Relaxed structures: R3m RbIO3(11-20) on Fd-3m Ca2Nb2O7(110)

3 cells of RbIO3(11-20) on 1 of Ca2Nb2O7(110), with [0001] along [1-10]; the film is strained by −4.8% and −5.0% in the plane and +3.7% along its normal. The learned potential PET-MAD placed the film on the substrate, for up to three pairs of terminations. DFT then relaxed up to 6 Å on each side of the interface, with the rest of the substrate held and the rest of the film rigid, and the same atoms of each slab alone.

The interface (20 Ca, 18 I, 20 Nb, 124 O and 18 Rb atoms), relaxed in r2SCAN+rVV10:
200
Lattice="7.3645 0 0 0 10.415 0 0 0 53.76" pbc="T T F"
O 1.492 2.868 7.334
O 5.863 2.868 7.341
Nb 7.36 3.786 7.834
Ca 3.673 4.006 7.889
O 1.39 5.416 8.103
O 5.986 5.421 8.102
O 3.684 6.147 9.291
Ca 1.875 1.319 9.542
Ca 5.483 1.318 9.545
O 3.678 2.783 9.612
O 0.001 3.284 9.643
O 0 7.291 9.566
O 3.681 10.117 9.602
Nb 1.745 6.417 9.657
Nb 5.614 6.416 9.659
O 7.363 0.307 9.812
O 2.253 7.931 10.814
O 5.115 7.932 10.817
O 1.471 5.232 11.05
O 5.891 5.231 11.051
Nb 3.682 9.238 11.195
Ca 0.001 9.172 11.353
Nb 0 3.808 11.533
Ca 3.682 3.805 11.576
O 1.462 2.675 11.846
O 5.9 2.676 11.844
O 2.259 0.065 11.87
O 5.102 0.066 11.873
O 0 0.596 13.278
Nb 1.841 1.302 13.278
Nb 5.523 1.302 13.278
O 3.682 2.008 13.278
O 0 4.612 13.278
O 3.682 5.207 13.278
Ca 1.841 6.509 13.278
Ca 5.523 6.509 13.278
O 0 7.811 13.278
O 3.682 8.407 13.278
O 2.262 0 14.698
O 5.102 0 14.698
O 1.42 2.604 14.698
O 5.945 2.604 14.698
Nb 0 3.906 15.119
Ca 3.682 3.906 15.119
Ca 0 9.113 15.119
Nb 3.682 9.113 15.119
O 1.42 5.207 15.54
O 5.945 5.207 15.54
O 2.262 7.811 15.54
O 5.102 7.811 15.54
O 0 0 16.96
Ca 1.841 1.302 16.96
Ca 5.523 1.302 16.96
O 3.682 2.604 16.96
O 0 3.2 16.96
O 3.682 5.803 16.96
Nb 1.841 6.509 16.96
Nb 5.523 6.509 16.96
O 0 7.215 16.96
O 3.682 9.819 16.96
O 1.42 5.207 18.38
O 5.945 5.207 18.38
O 2.262 7.811 18.38
O 5.102 7.811 18.38
Nb 0 3.906 18.801
Ca 3.682 3.906 18.801
Ca 0 9.113 18.801
Nb 3.682 9.113 18.801
O 2.262 0 19.223
O 5.102 0 19.223
O 1.42 2.604 19.223
O 5.945 2.604 19.223
O 0.005 0.629 20.642
Nb 5.542 1.225 20.626
Nb 1.902 1.261 20.598
O 3.683 2.046 20.607
O 0 4.714 20.632
O 3.703 5.277 20.59
Ca 5.504 6.633 20.568
Ca 1.91 6.67 20.636
O 3.702 8.497 20.642
O 0.001 7.896 20.698
O 1.436 2.664 22.026
O 5.926 2.702 21.984
O 2.236 0.082 22.075
O 5.073 0.09 22.084
Ca 3.728 3.819 22.261
Nb 7.356 3.828 22.355
Ca 7.358 9.214 22.611
O 1.566 5.249 22.791
Nb 3.659 9.261 22.793
O 5.882 5.297 22.866
O 2.29 7.904 22.988
O 5.175 8.041 23.178
Ca 1.802 1.487 24.166
O 3.701 2.767 24.224
O 0.049 3.424 24.232
Nb 1.816 6.374 24.21
O 7.33 0.274 24.277
Nb 5.679 6.481 24.256
O 0.101 7.289 24.38
O 3.537 10.089 24.401
O 3.739 6.28 24.644
Ca 5.377 1.214 24.698
O 1.54 5.187 25.634
O 5.994 5.484 25.833
Ca 3.835 4.124 25.876
Nb 0.04 3.745 26.146
O 5.821 2.87 26.406
O 1.271 2.431 26.505
Rb 0.679 9.95 26.859
O 5.324 0.073 27.307
O 0.674 7.296 27.576
O 3.278 3.704 28.026
O 0.251 4.571 28.08
I 6.895 6.291 28.505
O 5.243 7.992 28.598
I 4.432 9.644 28.627
O 2.855 1.087 28.872
I 2.055 2.709 28.928
Rb 3.029 6.247 29.111
Rb 5.594 2.592 29.17
O 0.301 6.466 30.124
O 5.242 10.309 30.091
O 2.622 3.323 30.541
O 5.179 5.125 30.727
O 2.84 8.636 30.747
O 0.356 1.642 30.755
Rb 3.062 0.883 32.147
I 6.841 0.894 32.149
Rb 5.533 7.831 32.075
I 1.919 7.894 32.118
O 5.262 2.796 32.173
I 4.345 4.382 32.16
O 2.785 6.284 32.15
Rb 0.554 4.406 32.271
O 0.355 9.718 32.271
O 0.347 1.742 33.495
O 5.257 5.214 33.495
O 2.802 8.685 33.495
O 5.255 0.004 34.115
O 2.801 3.476 34.115
O 0.346 6.947 34.115
O 2.639 0.962 35.441
I 1.874 2.623 35.443
Rb 5.45 2.612 35.444
O 0.184 4.434 35.441
Rb 2.995 6.084 35.444
I 6.783 6.094 35.443
O 5.094 7.905 35.441
Rb 0.54 9.556 35.444
I 4.329 9.566 35.443
O 5.257 0.006 36.768
O 2.802 3.478 36.768
O 0.347 6.95 36.768
O 0.346 1.74 37.389
O 5.255 5.212 37.389
O 2.801 8.683 37.389
Rb 2.995 0.876 38.717
I 6.783 0.887 38.717
O 5.094 2.698 38.715
Rb 0.54 4.348 38.717
I 4.329 4.358 38.717
O 2.639 6.17 38.715
I 1.874 7.83 38.717
Rb 5.45 7.82 38.717
O 0.184 9.641 38.715
O 0.347 1.742 40.041
O 5.257 5.214 40.041
O 2.802 8.685 40.041
O 5.255 0.004 40.662
O 2.801 3.476 40.662
O 0.346 6.947 40.662
O 2.771 1.042 42.002
I 1.873 2.655 42.01
Rb 5.451 2.654 42.018
O 0.316 4.514 42.002
Rb 2.996 6.125 42.018
I 6.782 6.126 42.01
O 5.225 7.985 42.002
Rb 0.541 9.597 42.018
I 4.327 9.598 42.01
O 2.727 3.402 43.444
O 0.272 6.874 43.444
O 5.182 10.345 43.444
O 0.195 1.665 43.797
O 5.105 5.137 43.797
O 2.65 8.608 43.797
Rb 3.068 0.933 45.159
Rb 0.613 4.404 45.159
Rb 5.522 7.876 45.159
O 5.276 2.799 45.297
O 2.821 6.27 45.297
O 0.366 9.742 45.297
I 6.92 0.986 45.372
I 4.465 4.457 45.372
I 2.01 7.929 45.372
O 0.657 1.855 46.511
O 5.567 5.327 46.511
O 3.112 8.799 46.511

The strained slab of R3m RbIO3(11-20) alone (18 I, 54 O and 18 Rb atoms), relaxed in r2SCAN+rVV10:
90
Lattice="7.3645 0 0 0 10.415 0 0 0 32" pbc="T T F"
O 5.497 0.396 6.594
O 3.043 3.867 6.595
O 0.587 7.34 6.594
I 1.951 2.993 7.714
I 6.861 6.465 7.713
I 4.406 9.936 7.714
O 2.764 1.352 7.782
O 0.309 4.823 7.778
O 5.218 8.295 7.78
Rb 5.466 2.951 7.921
Rb 3.01 6.423 7.921
Rb 0.555 9.895 7.922
O 5.04 0.189 9.277
O 2.583 3.662 9.278
O 0.13 7.132 9.277
O 0.205 1.944 9.651
O 5.115 5.415 9.651
O 2.66 8.887 9.651
Rb 2.94 1.193 11.07
I 6.723 1.195 11.073
O 5.167 3.075 11.074
Rb 0.485 4.665 11.071
I 4.268 4.667 11.073
O 2.712 6.547 11.074
I 1.814 8.139 11.073
Rb 5.395 8.136 11.069
O 0.257 10.018 11.074
O 0.275 2.009 12.415
O 5.185 5.481 12.415
O 2.73 8.952 12.415
O 5.183 0.271 13.036
O 2.729 3.743 13.036
O 0.274 7.214 13.036
O 2.567 1.229 14.362
I 1.801 2.889 14.364
Rb 5.378 2.879 14.364
O 0.112 4.701 14.362
Rb 2.923 6.351 14.364
I 6.711 6.361 14.364
O 5.022 8.172 14.362
Rb 0.468 9.823 14.364
I 4.256 9.833 14.364
O 5.185 0.273 15.689
O 2.73 3.745 15.689
O 0.275 7.216 15.689
O 0.274 2.007 16.309
O 5.183 5.478 16.309
O 2.729 8.95 16.309
Rb 2.923 1.143 17.638
I 6.711 1.154 17.637
O 5.022 2.965 17.636
Rb 0.468 4.615 17.638
I 4.256 4.625 17.637
O 2.567 6.437 17.636
I 1.801 8.097 17.637
Rb 5.378 8.087 17.638
O 0.112 9.908 17.636
O 0.275 2.009 18.962
O 5.185 5.481 18.962
O 2.73 8.952 18.962
O 5.183 0.271 19.583
O 2.729 3.743 19.583
O 0.274 7.214 19.583
O 2.698 1.309 20.923
I 1.8 2.922 20.931
Rb 5.379 2.92 20.939
O 0.244 4.781 20.923
Rb 2.924 6.392 20.939
I 6.71 6.393 20.931
O 5.153 8.252 20.923
Rb 0.469 9.864 20.939
I 4.255 9.865 20.931
O 5.11 0.197 22.365
O 2.655 3.669 22.365
O 0.2 7.141 22.365
O 0.123 1.932 22.718
O 5.033 5.404 22.718
O 2.578 8.875 22.718
Rb 2.995 1.2 24.08
Rb 0.541 4.671 24.08
Rb 5.45 8.143 24.08
O 5.204 3.066 24.218
O 2.749 6.537 24.218
O 0.294 10.009 24.218
I 6.848 1.253 24.293
I 4.393 4.724 24.293
I 1.938 8.196 24.293
O 0.585 2.122 25.432
O 5.494 5.594 25.432
O 3.039 9.066 25.432
